Relaxed structures from a DFT study of the aqueous cleavage of the Hf-O bond of Hf(OH)3-OAl(OH)2(H2O) (a cluster model of doped or mixed HfO2) by OH⁻; 3 further explicit waters, hydrolysis

They can include metastable forms and fragments. Learned potentials proposed many of the starting structures.

The reactants' complex (1 Al, 14 H, 1 Hf and 11 O atoms, charge -1, singlet), relaxed in B3LYP-D4 in a continuum of water:
27
pbc="F F F"
O 0.979 1.203 -3.323
Al 0.424 0.097 -2.088
O 1.111 -1.498 -2.373
O -1.33 -0.097 -1.918
O 0.846 0.738 -0.452
Hf 0.236 0.366 1.669
O -1.19 -1.092 0.563
O 1.622 1.746 2.22
O -1.347 1.701 1.519
O -0.482 -0.224 3.486
O 1.588 -1.23 1.686
O 0.638 -3.012 -0.117
O -2.343 2.307 -0.957
H 0.724 2.133 -3.245
H 2.032 -1.551 -2.662
H -1.809 -0.597 -2.593
H -0.69 -1.921 0.344
H -1.446 -0.737 -0.333
H 1.389 2.677 2.335
H -2.128 1.631 2.085
H 1.573 1.379 -0.457
H -0.1 -0.967 3.972
H 1.806 -1.681 2.514
H 0.839 -2.554 -0.971
H 1.119 -2.463 0.556
H -1.994 2.16 -0.042
H -2.068 1.483 -1.417

The products' complex (1 Al, 14 H, 1 Hf and 11 O atoms, charge -1, singlet), relaxed in B3LYP-D4 in a continuum of water:
27
pbc="F F F"
O -2.142 -1.47 3.873
Al -1.334 -0.668 2.534
O -0.664 0.855 3.131
O -0.114 -1.695 1.751
O -2.388 -0.258 1.165
Hf 0.888 1.343 -1.064
O 1.26 -0.76 -0.26
O 0.885 0.22 -2.852
O 0.255 3.063 -1.957
O 2.865 1.819 -1.104
O -1.321 0.668 -1.01
O 1.128 -2.361 -2.5
O 0.602 1.841 0.859
H -2.481 -2.362 3.719
H -0.085 0.819 3.904
H 0.469 -2.205 2.331
H 0.734 -1.107 0.531
H 1.264 -1.479 -0.935
H 0.736 0.676 -3.691
H -0.68 3.288 -2.059
H -3.182 0.259 1.361
H 3.4 1.691 -1.899
H -1.737 0.303 -0.158
H 1.99 -2.666 -2.82
H 1.047 -1.411 -2.814
H -1.584 0.071 -1.727
H 0.188 1.525 1.691
